Relaxed structures from a DFT study of an In dangling bond (backed by two P and one O) near the interface of Al2O3 on In-terminated InP(001)

They can include metastable forms and reference structures, such as a clean host or a free molecule. Learned potentials proposed many of the starting structures, and made any amorphous part.

A reaction's end (Al58FH2In56O98P48, net moment 1 μB), relaxed in r2SCAN under constraints:
263
Lattice="11.8136 0 0 0 11.8136 0 0.3338 0.4991 31.6408" pbc="T T T"
In 0.435 0.112 0.113
O 7.887 10.926 0.132
In 9.037 3.097 0.18
In 11.39 6.446 0.223
In 5.98 0.207 0.371
In 2.599 3.423 0.525
In 2.955 9.141 1.05
In 8.843 9.289 1.001
P 4.488 4.83 1.476
P 7.449 1.814 1.711
P 10.285 4.715 1.736
P 7.225 7.577 1.834
P 1.443 1.67 1.896
P 1.33 7.476 1.853
P 10.616 10.801 1.909
P 4.576 10.706 2.043
In 5.882 3.33 3.07
In 8.94 0.362 3.235
In 3 6.061 3.211
In 11.778 3.257 3.261
In 8.784 6.167 3.258
In 2.994 0.342 3.415
In 0.036 9.147 3.361
In 5.973 9.096 3.438
P 4.533 1.853 4.733
P 1.501 4.67 4.749
P 7.337 4.679 4.73
P 10.328 7.624 4.739
P 10.34 1.812 4.795
P 4.38 7.612 4.76
P 1.541 10.601 4.827
P 7.488 10.664 4.761
In 5.97 0.313 6.204
In 11.832 0.293 6.224
In 2.996 3.231 6.232
In 8.836 3.257 6.239
In 5.908 6.173 6.218
In 11.839 6.176 6.206
In 8.906 9.139 6.228
In 2.987 9.112 6.284
P 1.52 1.749 7.703
P 7.413 1.759 7.741
P 4.456 4.703 7.722
P 10.356 4.711 7.699
P 1.488 7.64 7.724
P 7.403 7.661 7.684
P 4.49 10.627 7.691
P 10.377 10.611 7.709
In 2.993 0.265 9.171
In 8.902 0.267 9.183
In 5.935 3.239 9.196
In 11.84 3.223 9.162
In 2.98 6.171 9.181
In 8.891 6.199 9.162
In 5.944 9.138 9.171
In 11.836 9.131 9.184
P 4.483 7.63 10.648
P 4.46 1.749 10.656
P 10.391 1.734 10.66
P 1.489 4.712 10.65
P 7.43 4.722 10.653
P 10.377 7.643 10.667
P 1.497 10.613 10.651
P 7.43 10.594 10.657
In 5.975 0.292 12.108
In 2.97 3.236 12.097
In 8.925 3.246 12.098
In 2.957 9.087 12.068
In 8.895 9.108 12.129
In 11.845 0.254 12.166
In 5.972 6.183 12.153
In 11.844 6.167 12.161
P 4.46 10.563 13.476
P 1.492 1.802 13.6
P 7.458 1.791 13.572
P 4.471 4.679 13.587
P 10.39 4.667 13.646
P 1.509 7.661 13.631
P 10.339 10.575 13.631
P 7.489 7.61 13.658
In 3.028 0.264 14.902
In 2.992 6.138 15.049
In 5.979 9.191 14.969
In 8.909 0.323 15.072
In 5.934 3.198 15.066
In 11.759 9.046 15.123
In 11.833 3.21 15.181
In 8.945 6.094 15.179
P 4.637 1.483 16.442
P 4.607 7.597 16.44
P 1.415 10.748 16.368
P 7.279 10.779 16.471
P 7.422 4.582 16.641
P 1.56 4.714 16.595
P 10.404 1.662 16.667
P 10.493 7.459 16.748
In 2.968 9.127 17.447
In 8.814 9.125 17.536
In 3.036 2.939 17.637
In 6.314 6.439 17.957
In 0.325 0.424 18.173
In 8.837 3.002 18.168
In 6.039 0.349 18.441
O 1.495 7.949 18.364
In 0.472 6.164 18.465
O 7.294 8.109 18.599
O 1.506 2.02 18.773
O 7.778 1.396 19.131
O 4.421 3.306 19.147
H 9.592 4.076 19.297
O 2.66 10.145 19.314
O 8.609 10.233 19.364
O 4.303 0.663 19.744
O 3.342 5.975 19.673
Al 1.304 8.992 19.751
O 5.613 10.229 19.816
O 0.682 4.581 19.91
Al 7.122 9.29 19.919
Al 4.568 4.811 19.99
O 6.043 5.814 19.963
O 11.405 9.321 19.994
O 11.536 11.764 20.102
Al 1.096 2.902 20.228
Al 10.09 10.638 20.32
Al 3.963 10.828 20.321
O 11.715 6.927 20.634
Al 4.346 2.218 20.719
Al 7.947 1.398 20.936
O 11.385 2.445 20.997
O 6.225 2.159 21.103
O 2.246 8.311 21.106
O 2.565 2.909 21.222
Al 3.052 6.785 21.152
O 9.51 0.431 21.328
Al 0.419 5.473 21.398
O 7.129 8.218 21.381
Al 6.165 6.701 21.533
Al 10.944 8.319 21.499
O 4.721 3.999 21.579
O 9.546 9.534 21.612
O 8.506 3.039 21.685
Al 11.352 0.775 21.791
O 3.167 10.621 21.997
Al 10.232 3.235 22.124
Al 6.666 3.66 22.097
O 2.083 5.621 22.148
O 7.275 11.931 22.111
O 4.505 6.875 22.151
O 4.241 1.164 22.316
O 10.896 4.862 22.398
O 1.218 0.877 22.543
O 6.884 5.418 22.538
Al 3.037 4.04 22.587
O 9.837 7.363 22.631
Al 2.136 9.229 22.638
Al 8.441 8.542 22.669
O 0.315 9.031 22.683
Al 5.921 1.062 22.759
Al 8.923 11.483 22.989
Al 2.837 12.116 22.977
O 10.817 11.441 23.214
O 10.943 2.271 23.439
O 6.454 2.666 23.547
Al 10.21 5.993 23.644
O 1.578 3.69 23.766
O 2.849 8.065 23.802
Al 0.994 2.01 23.945
O 4.11 4.686 23.894
O 8.501 9.955 23.852
Al 3.777 6.515 23.982
O 7.576 7.667 24.012
Al 11.736 10.193 23.986
O 8.777 1.082 24.135
Al 7.186 5.978 24.235
O 1.749 10.296 24.254
O 8.888 5.147 24.415
O 6.081 0.428 24.529
O 2.777 1.197 24.532
O 11.68 6.315 24.61
Al 7.276 1.721 24.761
Al 1.147 5.059 24.883
O 5.274 6.806 24.864
Al 10.251 1.599 25.081
Al 2.356 8.936 25.267
Al 8.139 8.917 25.273
O 12.042 1.378 25.399
Al 5.007 4.498 25.4
O 6.741 4.731 25.417
O 2.58 5.914 25.408
O 10.955 9.525 25.416
O 6.311 9.537 25.524
O 9.415 7.549 25.747
Al 8.489 4.091 25.87
Al 11.331 7.724 25.882
Al 3.682 1.329 26.038
O 10.185 3.282 25.968
Al 5.354 8.152 26.021
Al 6.06 11.217 25.96
O 7.78 2.462 26.215
O 4.63 2.887 26.199
O 1.205 8.275 26.402
O 3.686 8.715 26.383
O 9.711 0.424 26.462
O 1.028 4.227 26.464
O 4.554 11.744 26.715
O 8.529 9.695 26.873
Al 10.224 10.485 26.882
Al 0.736 0.929 26.984
O 4.484 5.283 27.028
Al 2.587 5.048 27.17
O 11.073 6.516 27.229
Al 9.31 6.631 27.245
O 6.503 7.501 27.248
O 12.05 11.129 27.231
O 2.392 1.385 27.297
Al 11.386 3.562 27.252
O 6.924 12.001 27.333
O 8.643 5.026 27.391
Al 8.399 1.215 27.547
Al 2.554 8.044 27.773
Al 4.826 3.642 27.903
O 11.555 1.964 28.043
O 1.887 6.377 28.143
Al 7.568 8.865 28.222
Al 5.558 6.327 28.287
O 3.095 3.714 28.382
O 10.739 9.44 28.432
Al 5.424 11.715 28.498
O 6.188 4.598 28.647
Al 12.041 6.12 28.621
O 4.112 7.499 28.57
O 8.785 7.486 28.633
O 5.893 9.778 28.551
O 8.612 2.608 28.676
O 4.957 2.056 28.769
Al 7.952 4.196 28.848
O 11.673 4.398 28.835
Al 0.365 10.345 28.781
Al 3.022 1.831 28.935
O 1.951 9.486 28.881
O 9.219 12.071 29.011
O 3.693 11.87 29.273
Al 10.632 1.225 29.405
Al 5.109 8.551 29.578
H 5.21 2.128 29.728
Al 9.913 8.425 29.677
O 8.328 9.546 29.73
O 11.399 7.131 29.837
O 6.165 7.159 29.873
O 11.794 11.716 29.884
Al 2.968 10.481 29.995
Al 8.06 11.233 30.046
O 6.45 11.986 29.971
O 1.825 2.161 30.208
Al 0.591 3.464 30.195
O 8.36 4.803 30.453
O 10.943 2.448 30.735
O 4.133 9.369 30.733
O 1.255 4.733 31.207
F 4.913 2.254 31.327
O 10.266 8.535 31.425
O 2.103 10.871 31.454
In 7.009 6.205 31.555

A reaction's end (Al58FH2In56O98P48, net moment 1 μB), relaxed in r2SCAN:
263
Lattice="11.8136 0 0 0 11.8136 0 0.3338 0.4991 31.6408" pbc="T T T"
H 4.407 1.587 0.087
In 2.729 3.227 0.148
In 8.988 3.074 0.236
In 11.523 6.275 0.179
O 7.698 10.903 0.165
In 0.335 11.811 0.172
In 5.762 0.32 0.281
In 8.634 9.126 0.77
In 2.955 9.099 0.992
P 7.433 1.713 1.729
P 4.426 4.519 1.729
P 10.277 4.676 1.744
P 7.094 7.348 1.683
P 1.482 1.638 1.789
P 1.383 7.4 1.838
P 10.471 10.606 1.813
P 4.593 10.618 2.031
In 8.939 0.243 3.193
In 5.963 3.16 3.24
In 11.793 3.158 3.178
In 8.733 6.13 3.19
In 2.966 0.258 3.337
In 3.024 6.041 3.256
In 5.983 8.94 3.33
In 11.807 9.052 3.283
P 10.35 1.722 4.746
P 1.502 4.579 4.705
P 10.308 7.542 4.702
P 7.468 10.535 4.702
P 4.495 1.707 4.768
P 7.388 4.632 4.773
P 4.41 7.557 4.789
P 1.502 10.522 4.765
In 5.973 0.177 6.195
In 11.83 0.219 6.195
In 2.984 3.154 6.229
In 8.883 3.173 6.233
In 5.915 6.102 6.246
In 11.837 6.095 6.166
In 8.908 9.068 6.205
In 2.966 9.068 6.253
P 1.506 1.676 7.696
P 7.417 1.674 7.703
P 4.446 4.629 7.719
P 10.378 4.644 7.697
P 1.48 7.575 7.69
P 7.414 7.604 7.689
P 4.474 10.545 7.697
P 10.372 10.547 7.691
In 2.995 0.212 9.175
In 8.906 0.209 9.178
In 5.947 3.164 9.178
In 11.852 3.164 9.175
In 2.974 6.122 9.173
In 8.906 6.139 9.162
In 5.945 9.074 9.183
In 11.837 9.071 9.171
P 7.43 4.665 10.637
P 4.475 7.576 10.649
P 1.492 10.56 10.643
P 4.463 1.701 10.653
P 10.386 1.684 10.659
P 1.491 4.669 10.653
P 10.381 7.593 10.665
P 7.428 10.549 10.655
In 5.981 0.255 12.12
In 2.982 3.201 12.106
In 8.929 3.208 12.106
In 2.959 9.05 12.078
In 8.901 9.07 12.133
In 11.85 0.213 12.171
In 5.978 6.134 12.153
In 11.851 6.13 12.176
P 4.459 10.535 13.482
P 1.491 1.775 13.597
P 7.456 1.764 13.578
P 4.475 4.648 13.594
P 1.51 7.633 13.639
P 10.34 10.544 13.631
P 10.389 4.636 13.652
P 7.486 7.577 13.652
In 3.032 0.249 14.916
In 5.992 9.172 14.98
In 8.918 0.302 15.084
In 5.942 3.179 15.088
In 3.002 6.119 15.065
In 11.765 9.031 15.14
In 11.841 3.189 15.198
In 8.946 6.076 15.192
P 4.611 7.59 16.449
P 1.409 10.749 16.375
P 4.634 1.473 16.456
P 7.279 10.773 16.474
P 1.562 4.705 16.604
P 10.405 1.646 16.678
P 7.42 4.581 16.655
P 10.486 7.454 16.754
In 2.975 9.132 17.454
In 8.825 9.137 17.565
In 3.046 2.942 17.669
In 6.324 6.451 17.98
In 0.336 0.428 18.208
In 8.842 2.999 18.186
O 1.48 7.973 18.351
In 6.039 0.36 18.473
In 0.476 6.179 18.476
O 7.292 8.133 18.614
O 1.499 2.042 18.788
O 7.767 1.417 19.154
O 4.435 3.334 19.156
H 9.615 4.093 19.28
O 2.65 10.174 19.299
O 8.599 10.272 19.368
O 3.351 6.007 19.668
Al 1.284 9.017 19.741
O 4.293 0.701 19.751
O 5.608 10.268 19.803
O 0.682 4.613 19.915
Al 7.118 9.322 19.933
Al 4.572 4.84 20.004
O 6.052 5.839 19.977
O 11.385 9.361 19.976
O 11.521 11.807 20.128
Al 1.093 2.931 20.245
Al 10.073 10.691 20.341
Al 3.948 10.864 20.319
O 11.706 6.966 20.625
Al 4.351 2.246 20.75
Al 7.929 1.437 20.969
O 11.369 2.494 20.991
O 6.22 2.195 21.13
Al 3.052 6.821 21.148
O 2.234 8.342 21.087
O 2.57 2.948 21.227
O 9.493 0.478 21.347
Al 0.411 5.515 21.402
O 7.124 8.262 21.395
Al 6.169 6.738 21.548
Al 10.93 8.361 21.495
O 4.72 4.032 21.59
O 9.537 9.577 21.618
O 8.495 3.086 21.697
Al 11.331 0.838 21.828
O 3.153 10.657 21.974
Al 10.222 3.284 22.128
Al 6.66 3.698 22.133
O 2.076 5.661 22.134
O 4.505 6.92 22.139
O 7.263 11.966 22.14
O 4.239 1.177 22.337
O 10.887 4.91 22.402
O 1.21 0.922 22.541
Al 3.033 4.089 22.597
O 6.88 5.462 22.562
O 9.826 7.409 22.621
Al 2.127 9.268 22.615
Al 8.439 8.598 22.696
O 0.306 9.087 22.669
Al 5.913 1.087 22.815
Al 8.905 11.542 23.03
Al 2.817 12.134 22.994
O 10.8 11.491 23.232
O 10.935 2.294 23.42
O 6.447 2.698 23.582
Al 10.202 6.051 23.647
O 1.57 3.74 23.758
O 2.854 8.12 23.776
O 4.12 4.753 23.882
O 8.51 10.007 23.882
Al 1.009 2.05 23.957
Al 3.791 6.578 23.992
O 7.587 7.731 24.032
Al 11.738 10.248 23.984
O 8.751 1.144 24.171
O 1.763 10.366 24.216
Al 7.172 6.051 24.262
O 8.89 5.217 24.436
O 2.752 1.251 24.528
O 6.08 0.454 24.573
O 11.682 6.392 24.58
Al 7.247 1.768 24.834
Al 1.134 5.127 24.858
O 5.296 6.879 24.855
Al 10.245 1.648 25.085
Al 2.384 9.009 25.238
Al 8.15 8.973 25.319
O 12.027 1.423 25.398
Al 5.023 4.518 25.381
O 6.755 4.773 25.418
O 2.575 5.976 25.371
O 10.973 9.585 25.421
O 6.345 9.588 25.596
O 9.427 7.608 25.759
O 10.182 3.328 25.942
Al 8.495 4.15 25.883
Al 11.351 7.79 25.869
Al 3.654 1.403 26.044
Al 6.034 11.258 26.034
O 4.624 2.933 26.119
Al 5.396 8.185 26.074
O 7.786 2.526 26.279
O 3.719 8.803 26.34
O 0.985 4.322 26.436
O 1.233 8.343 26.364
O 9.718 0.472 26.485
O 4.526 11.824 26.737
O 8.586 9.735 26.933
Al 10.259 10.529 26.916
Al 0.705 0.995 26.997
O 4.493 5.328 26.985
Al 2.598 5.115 27.114
Al 11.368 3.635 27.242
O 11.099 6.584 27.207
Al 9.332 6.672 27.25
O 6.602 7.453 27.215
O 12.037 11.191 27.248
O 2.354 1.433 27.285
O 8.723 5.042 27.434
O 6.895 12.116 27.352
Al 8.418 1.243 27.565
Al 2.591 8.122 27.735
Al 4.806 3.665 27.892
O 11.546 2.046 28.054
O 1.934 6.454 28.097
O 3.036 3.779 28.249
Al 5.588 6.308 28.212
Al 7.693 8.868 28.304
O 6.269 4.586 28.481
O 4.18 7.572 28.463
O 10.803 9.471 28.477
Al 5.339 12.202 28.497
Al 12.098 6.175 28.564
O 4.854 2.109 28.658
O 8.817 2.643 28.715
O 8.869 7.497 28.686
O 6.131 9.652 28.672
O 11.665 4.475 28.827
O 1.978 9.555 28.843
Al 0.392 10.436 28.809
Al 3.039 1.952 28.886
Al 7.965 4.178 28.856
O 9.163 12.083 29.04
O 3.642 11.963 29.311
Al 10.517 1.367 29.388
Al 5.176 8.52 29.573
Al 10.045 8.403 29.726
O 11.514 7.161 29.821
O 6.108 7.026 29.889
O 8.488 9.553 29.871
O 11.767 11.844 29.879
O 6.408 12.062 29.934
Al 3.009 10.514 29.964
Al 7.972 11.23 30.048
O 1.926 2.384 30.229
Al 0.555 3.554 30.203
F 4.497 4.656 30.476
O 8.009 4.645 30.602
O 4.148 9.358 30.69
O 10.914 2.541 30.751
O 1.222 4.805 31.251
In 6.305 5.707 31.432
O 2.071 10.821 31.421
O 10.345 8.4 31.492

A reaction's end (Al58FHIn56O98P48), relaxed in r2SCAN:
262
Lattice="11.8136 0 0 0 11.8136 0 0.3338 0.4991 31.6408" pbc="T T T"
In 0.488 0.144 0.036
O 7.825 10.835 0.107
In 8.965 3.039 0.161
In 11.463 6.293 0.16
In 2.575 3.331 0.329
In 5.99 0.069 0.356
In 8.864 9.212 0.875
In 2.906 9.088 0.984
P 4.488 4.685 1.449
P 7.375 1.751 1.679
P 10.258 4.641 1.705
P 1.331 7.399 1.822
P 7.27 7.458 1.761
P 10.608 10.755 1.822
P 1.456 1.665 1.871
P 4.524 10.647 2.012
In 5.866 3.241 3.115
In 8.931 0.276 3.171
In 11.754 3.189 3.223
In 3.033 6.032 3.163
In 8.814 6.084 3.251
In 5.936 8.989 3.344
In 11.823 9.099 3.292
In 2.958 0.306 3.394
P 4.514 1.772 4.739
P 1.521 4.609 4.675
P 7.336 4.624 4.718
P 4.386 7.549 4.739
P 10.335 7.572 4.705
P 7.472 10.553 4.67
P 10.311 1.742 4.751
P 1.517 10.539 4.783
In 5.979 0.213 6.163
In 11.815 0.236 6.19
In 2.981 3.183 6.216
In 8.839 3.193 6.222
In 5.914 6.118 6.215
In 11.865 6.118 6.157
In 2.977 9.069 6.248
In 8.902 9.079 6.193
P 1.503 1.695 7.673
P 7.407 1.685 7.7
P 4.447 4.652 7.701
P 10.369 4.662 7.657
P 1.491 7.589 7.69
P 7.405 7.614 7.665
P 4.486 10.566 7.665
P 10.364 10.558 7.677
In 2.992 0.222 9.147
In 11.84 3.179 9.147
In 8.906 6.15 9.138
In 8.903 0.219 9.169
In 5.936 3.179 9.167
In 2.981 6.13 9.169
In 5.945 9.09 9.161
In 11.835 9.083 9.157
P 4.457 1.707 10.635
P 10.387 1.694 10.641
P 1.486 4.673 10.633
P 7.433 4.674 10.618
P 4.481 7.59 10.635
P 10.379 7.601 10.647
P 1.495 10.571 10.624
P 7.427 10.555 10.642
In 5.976 0.261 12.103
In 2.975 3.203 12.088
In 8.926 3.212 12.09
In 5.981 6.141 12.137
In 2.96 9.058 12.06
In 8.901 9.073 12.118
In 11.851 0.22 12.153
In 11.848 6.134 12.156
P 4.459 10.537 13.47
P 1.492 1.774 13.587
P 7.456 1.765 13.565
P 4.474 4.649 13.576
P 10.39 4.638 13.638
P 1.51 7.636 13.622
P 7.489 7.579 13.642
P 10.343 10.547 13.617
In 3.032 0.246 14.906
In 3.001 6.118 15.047
In 5.992 9.173 14.967
In 8.916 0.299 15.07
In 5.939 3.177 15.072
In 11.767 9.03 15.125
In 11.839 3.187 15.184
In 8.95 6.075 15.178
P 4.635 1.468 16.449
P 4.613 7.586 16.435
P 1.414 10.74 16.371
P 7.282 10.769 16.469
P 7.424 4.573 16.641
P 1.564 4.701 16.592
P 10.408 1.639 16.669
P 10.492 7.449 16.745
In 2.981 9.125 17.45
In 8.828 9.13 17.551
In 3.042 2.933 17.655
In 6.326 6.442 17.963
In 0.336 0.417 18.201
In 8.841 2.988 18.175
O 1.492 7.959 18.354
In 6.037 0.352 18.47
In 0.484 6.167 18.469
O 7.294 8.123 18.601
O 1.499 2.031 18.781
O 7.774 1.4 19.148
O 4.43 3.312 19.149
H 9.608 4.074 19.282
O 2.663 10.16 19.305
O 8.612 10.253 19.366
O 3.346 5.983 19.659
Al 1.297 9.007 19.741
O 4.297 0.683 19.761
O 5.616 10.254 19.809
O 0.674 4.594 19.91
Al 7.126 9.307 19.924
Al 4.572 4.82 19.99
O 6.047 5.827 19.961
O 11.4 9.344 19.98
O 11.542 11.787 20.132
Al 1.094 2.915 20.241
Al 10.088 10.67 20.338
Al 3.956 10.848 20.33
O 11.708 6.945 20.625
Al 4.349 2.23 20.75
Al 7.94 1.415 20.961
O 11.385 2.468 21.011
O 6.223 2.17 21.122
Al 3.051 6.802 21.136
O 2.242 8.328 21.09
O 2.568 2.93 21.225
O 9.508 0.453 21.346
Al 0.408 5.492 21.399
O 7.134 8.238 21.382
Al 6.169 6.719 21.532
Al 10.943 8.339 21.496
O 4.724 4.011 21.577
O 9.55 9.549 21.611
O 8.506 3.058 21.696
Al 11.357 0.811 21.834
O 3.167 10.643 21.995
Al 10.231 3.253 22.145
Al 6.662 3.672 22.119
O 2.076 5.644 22.128
O 4.506 6.913 22.127
O 7.273 11.949 22.134
O 4.236 1.173 22.356
O 10.889 4.885 22.406
O 6.885 5.439 22.542
O 1.227 0.902 22.579
Al 3.029 4.071 22.589
O 9.841 7.387 22.634
Al 2.138 9.253 22.619
Al 8.447 8.569 22.68
O 0.318 9.064 22.673
Al 5.918 1.067 22.806
Al 8.918 11.522 23.02
Al 2.833 12.116 23.039
O 10.815 11.47 23.234
O 10.952 2.281 23.451
O 6.46 2.675 23.568
Al 10.213 6.022 23.655
O 1.584 3.721 23.776
O 2.854 8.102 23.785
O 4.114 4.755 23.852
O 8.513 9.983 23.862
Al 1.026 2.031 23.994
Al 3.781 6.561 23.967
O 7.578 7.703 24.016
Al 11.75 10.224 23.983
O 8.777 1.123 24.16
Al 7.185 6.014 24.239
O 1.77 10.34 24.232
O 8.888 5.189 24.437
O 6.103 0.427 24.563
O 2.754 1.218 24.591
O 11.693 6.351 24.599
Al 7.269 1.739 24.803
Al 1.16 5.096 24.892
O 5.283 6.835 24.852
Al 10.256 1.635 25.105
Al 2.381 8.98 25.253
Al 8.147 8.953 25.289
Al 4.988 4.572 25.375
O 6.735 4.762 25.413
O 2.595 5.95 25.399
O 10.975 9.566 25.416
O 12.045 1.462 25.461
O 6.335 9.557 25.569
O 9.423 7.585 25.74
Al 8.465 4.129 25.889
Al 11.344 7.767 25.869
O 10.163 3.324 25.967
Al 5.387 8.158 26.044
Al 6.037 11.232 26.02
Al 3.65 1.407 26.131
O 4.545 2.993 26.104
O 7.765 2.503 26.253
O 1.225 8.318 26.381
O 3.714 8.745 26.362
O 9.702 0.467 26.485
O 1.031 4.274 26.48
O 4.524 11.775 26.724
O 8.572 9.716 26.895
Al 10.248 10.528 26.885
Al 0.77 1.002 27.049
O 4.492 5.333 27.011
Al 11.376 3.59 27.233
Al 2.62 5.076 27.182
O 11.079 6.543 27.193
Al 9.314 6.643 27.226
O 6.55 7.458 27.239
O 12.055 11.194 27.239
O 2.395 1.478 27.412
O 8.636 5.044 27.429
O 6.915 12.058 27.358
Al 8.386 1.272 27.574
Al 2.583 8.084 27.747
Al 4.829 3.639 27.868
O 11.509 2.011 28.068
O 1.912 6.424 28.12
Al 7.646 8.854 28.247
Al 5.548 6.322 28.258
O 10.8 9.436 28.417
O 4.933 2.037 28.487
O 3.123 3.829 28.456
O 4.144 7.542 28.539
Al 5.373 12.133 28.485
O 6.169 4.623 28.633
Al 12.068 6.142 28.555
O 6.081 9.689 28.63
O 8.834 7.471 28.65
O 8.592 2.662 28.75
O 11.614 4.448 28.812
O 1.996 9.535 28.844
Al 0.399 10.378 28.767
Al 7.894 4.24 28.892
O 9.177 12.098 29.017
Al 3.171 1.972 29.115
Al 10.597 1.234 29.405
O 3.717 11.95 29.369
Al 5.16 8.555 29.567
Al 10.002 8.399 29.667
O 11.475 7.14 29.799
O 8.464 9.531 29.771
O 6.119 7.096 29.915
O 11.749 11.721 29.887
Al 3.021 10.51 29.962
Al 8.014 11.196 29.986
O 6.439 12.04 29.97
O 1.681 2.182 30.186
Al 0.49 3.488 30.152
O 8.132 4.826 30.6
O 10.855 2.479 30.732
O 4.157 9.367 30.715
F 4.113 2.55 30.828
O 1.182 4.758 31.181
O 10.319 8.405 31.435
O 2.085 10.838 31.41
In 6.807 6.2 31.608
